Relaxed crystal structures

HfMoSb4 (Cm), relaxed in HSEsol:
{"group": "Cm", "cell": {"a": 10.187, "b": 3.59, "c": 8.329, "beta": 119.49}, "sites": [["Hf", "2a", 0, 0, 0], ["Mo", "2a", 0.3049, 0, 0.3836], ["Sb", "2a", 0.2911, 0, 0.713], ["Sb", "2a", 0.5622, 0, 0.3112], ["Sb", "2a", 0.7573, 0, 0.0974], ["Sb", "2a", 0.996, 0, 0.6453]]}

CaSb2Te4 (R-3m), relaxed in HSEsol:
{"group": "R-3m", "cell": {"a": 4.303, "c": 41.797}, "sites": [["Ca", "3a", 0, 0, 0], ["Sb", "6c", 0, 0, 0.4259], ["Te", "6c", 0, 0, 0.1314], ["Te", "6c", 0, 0, 0.2877]]}

BiSbTe (Pnma), relaxed in HSEsol:
{"group": "Pnma", "cell": {"a": 8.282, "b": 4.252, "c": 10.791}, "sites": [["Bi", "4c", 0.1405, 0.25, 0.2161], ["Sb", "4c", 0.1144, 0.25, 0.4907], ["Te", "4c", 0.0942, 0.25, 0.8506]]}

BiSbTe (P3m1), relaxed in HSEsol:
{"group": "P3m1", "cell": {"a": 4.348, "c": 17.83}, "sites": [["Te", "1a", 0, 0, 0], ["Bi", "1b", "1/3", "2/3", 0.1145], ["Te", "1c", "2/3", "1/3", 0.2097], ["Sb", "1a", 0, 0, 0.3499], ["Sb", "1b", "1/3", "2/3", 0.4317], ["Sb", "1c", "2/3", "1/3", 0.5569], ["Bi", "1a", 0, 0, 0.6443], ["Te", "1b", "1/3", "2/3", 0.7921], ["Bi", "1c", "2/3", "1/3", 0.8881]]}

Ba2ZnSb2 (Ibam), relaxed in HSEsol:
{"group": "Ibam", "cell": {"a": 7.158, "b": 14.068, "c": 6.926}, "sites": [["Ba", "8j", 0.2039, 0.3634, 0], ["Zn", "4a", 0, 0, 0.25], ["Sb", "8j", 0.2056, 0.1103, 0]]}
